Relaxed structures: Y2HfIr3

One point defect at a time was put into Y2HfIr3: Hf-on-Y antisite; Ir vacancy (12-fold site). The perfect cell has 24 atoms. Its lattice was held, and the atoms relaxed.

A neutral Hf-on-Y antisite in Y2HfIr3 (P4/mmm), 24-atom cell, relaxed in r2SCAN:
{"group": "I4mm", "cell": {"a": 6.517, "c": 21.58}, "sites": [["Hf", "2a", 0, 0, 0.0004], ["Hf", "2a", 0, 0, 0.1662], ["Hf", "2a", 0, 0, 0.5019], ["Hf", "4b", 0, 0.5, 0.0009], ["Ir", "8c", 0.2415, 0.2415, 0.2457], ["Ir", "8c", 0.2433, 0.2433, 0.0754], ["Ir", "8c", 0.2494, 0.2494, 0.4289], ["Y", "2a", 0, 0, 0.3355], ["Y", "2a", 0, 0, 0.6652], ["Y", "2a", 0, 0, 0.834], ["Y", "4b", 0, 0.5, 0.1637], ["Y", "4b", 0, 0.5, 0.3338]]}

A neutral Hf-on-Y antisite in Y2HfIr3 (P4/mmm), 24-atom cell, relaxed in PBEsol:
{"group": "I4mm", "cell": {"a": 6.468, "c": 21.39}, "sites": [["Hf", "2a", 0, 0, 0.0001], ["Hf", "2a", 0, 0, 0.1658], ["Hf", "2a", 0, 0, 0.5018], ["Hf", "4b", 0, 0.5, 0.0009], ["Ir", "8c", 0.242, 0.242, 0.2461], ["Ir", "8c", 0.2434, 0.2434, 0.0758], ["Ir", "8c", 0.2494, 0.2494, 0.4282], ["Y", "2a", 0, 0, 0.3355], ["Y", "2a", 0, 0, 0.6651], ["Y", "2a", 0, 0, 0.8339], ["Y", "4b", 0, 0.5, 0.1639], ["Y", "4b", 0, 0.5, 0.334]]}

A neutral Ir vacancy (12-fold site) in Y2HfIr3 (P4/mmm), 24-atom cell, relaxed in r2SCAN:
{"group": "I4/mmm", "cell": {"a": 6.517, "c": 21.58}, "sites": [["Hf", "8f", 0.25, 0.25, 0.25], ["Ir", "2a", 0, 0, 0], ["Ir", "4c", 0, 0.5, 0], ["Ir", "4e", 0, 0, 0.1775], ["Ir", "4e", 0, 0, 0.3246], ["Ir", "8g", 0, 0.5, 0.1773], ["Y", "16m", 0.25, 0.25, 0.4154]]}

A neutral Ir vacancy (12-fold site) in Y2HfIr3 (P4/mmm), 24-atom cell, relaxed in PBEsol:
{"group": "I4/mmm", "cell": {"a": 6.468, "c": 21.39}, "sites": [["Hf", "8f", 0.25, 0.25, 0.25], ["Ir", "2a", 0, 0, 0], ["Ir", "4c", 0, 0.5, 0], ["Ir", "4e", 0, 0, 0.1765], ["Ir", "4e", 0, 0, 0.3247], ["Ir", "8g", 0, 0.5, 0.1768], ["Y", "16m", 0.2496, 0.2496, 0.4155]]}
